Relaxed crystal structures

Mg2TaN3 (Imm2), relaxed in r2SCAN:
{"group": "Imm2", "cell": {"a": 3.076, "b": 9.299, "c": 4.37}, "sites": [["Ta", "2a", 0, 0, 0.028], ["Mg", "4d", 0, 0.3301, -0.0026], ["N", "2a", 0, 0, 0.4732], ["N", "4d", 0, 0.3461, 0.4877]]}

Mg2NbN3 (Cm), relaxed in r2SCAN:
{"group": "Im", "cell": {"a": 3.084, "b": 9.307, "c": 4.407, "beta": 89.72}, "sites": [["Nb", "2a", 0.033, 0, 0.032], ["Mg", "4b", -0.001, 0.3298, 0.9969], ["N", "2a", 0.0017, 0, 0.4676], ["N", "4b", 0.9897, 0.3445, 0.4859]]}

NaTi2N3 (Imm2), relaxed in PBEsol:
{"group": "Imm2", "cell": {"a": 2.92, "b": 9.137, "c": 4.962}, "sites": [["Na", "2a", 0, 0, 0], ["Ti", "4d", 0, 0.3371, 0.0219], ["N", "2a", 0, 0, 0.495], ["N", "4d", 0, 0.2964, 0.3919]]}

LiTi2N3 (C2/m), relaxed in r2SCAN:
{"group": "C2/m", "cell": {"a": 5.168, "b": 8.928, "c": 5.152, "beta": 109.57}, "sites": [["Li", "4g", 0, 0.1648, 0], ["Ti", "2b", 0, 0.5, 0], ["Ti", "2c", 0, 0, 0.5], ["Ti", "4h", 0, 0.6676, 0.5], ["N", "4i", 0.2703, 0, 0.2613], ["N", "8j", 0.2483, 0.3409, 0.2675]]}

NaZr2N3 (C2/m), relaxed in PBEsol:
{"group": "C2/m", "cell": {"a": 5.651, "b": 9.743, "c": 5.635, "beta": 109.61}, "sites": [["Na", "4g", 0, 0.1659, 0], ["Zr", "2b", 0, 0.5, 0], ["Zr", "2c", 0, 0, 0.5], ["Zr", "4h", 0, 0.6667, 0.5], ["N", "4i", 0.2828, 0, 0.2688], ["N", "8j", 0.2469, 0.3453, 0.2768]]}

NaTh2N3 (Immm), relaxed in PBEsol:
{"group": "Immm", "cell": {"a": 3.713, "b": 11.409, "c": 4.738}, "sites": [["Na", "2a", 0, 0, 0], ["Th", "4g", 0, 0.3422, 0], ["N", "2c", 0.5, 0.5, 0], ["N", "4h", 0, 0.2909, 0.5]]}

KTh2N3 (Immm), relaxed in PBEsol:
{"group": "Immm", "cell": {"a": 3.69, "b": 11.395, "c": 5.06}, "sites": [["K", "2a", 0, 0, 0], ["Th", "4g", 0, 0.3388, 0], ["N", "2c", 0.5, 0.5, 0], ["N", "4h", 0, 0.2893, 0.5]]}

NaHf2N3 (Immm), relaxed in PBEsol:
{"group": "Immm", "cell": {"a": 3.207, "b": 9.895, "c": 4.447}, "sites": [["Na", "2a", 0, 0, 0], ["Hf", "4g", 0, 0.3372, 0], ["N", "2c", 0.5, 0.5, 0], ["N", "4h", 0, 0.3071, 0.5]]}
